Relaxed crystal structures

LuB3O6 (R3c), relaxed in r2SCAN:
{"group": "R3c", "cell": {"a": 10.786, "c": 6.516}, "sites": [["Lu", "6a", 0, 0, 0], ["B", "18b", 0.7278, 0.9845, 0.8035], ["O", "18b", 0.8519, -0.0043, 0.7423], ["O", "18b", 0.7085, 0.9905, 0.0131]]}

LuB3O6 (Cc), relaxed in r2SCAN:
{"group": "Cc", "cell": {"a": 6.904, "b": 11.092, "c": 6.467, "beta": 122.43}, "sites": [["Lu", "4a", 0, 0.0297, 0], ["B", "4a", -0.0357, 0.2456, 0.7523], ["B", "4a", 0.0564, 0.3829, 0.52], ["B", "4a", 0.374, 0.1604, 0.5488], ["O", "4a", -0.001, 0.1375, 0.6893], ["O", "4a", -0.0451, 0.3549, 0.6522], ["O", "4a", 0.2255, 0.0752, 0.4042], ["O", "4a", 0.2459, 0.4504, 0.623], ["O", "4a", 0.4639, 0.1681, 0.7937], ["O", "4a", 0.4434, 0.2555, 0.4577]]}

LuB3O6 (Cc), relaxed in r2SCAN:
{"group": "Cc", "cell": {"a": 8.223, "b": 10.079, "c": 6.423, "beta": 126.02}, "sites": [["Lu", "4a", 0, -0.0244, 0], ["B", "4a", 0.0659, 0.2846, 0.854], ["B", "4a", 0.1424, 0.374, 0.54], ["B", "4a", 0.3971, 0.1261, 0.5619], ["O", "4a", 0.0227, 0.1555, 0.7994], ["O", "4a", 0.1635, 0.3547, 0.7691], ["O", "4a", 0.2094, 0.0822, 0.3902], ["O", "4a", 0.3109, 0.4161, 0.5742], ["O", "4a", 0.4583, 0.1465, 0.8137], ["O", "4a", 0.5331, 0.1447, 0.507]]}

LuPO4 (Cmcm), relaxed in r2SCAN:
{"group": "Cmcm", "cell": {"a": 6.821, "b": 6.019, "c": 6.805}, "sites": [["Lu", "4c", 0, 0.6341, 0.25], ["P", "4c", 0, 0.1415, 0.25], ["O", "8g", 0.1799, 0.9893, 0.25], ["O", "8f", 0, 0.299, 0.0721]]}
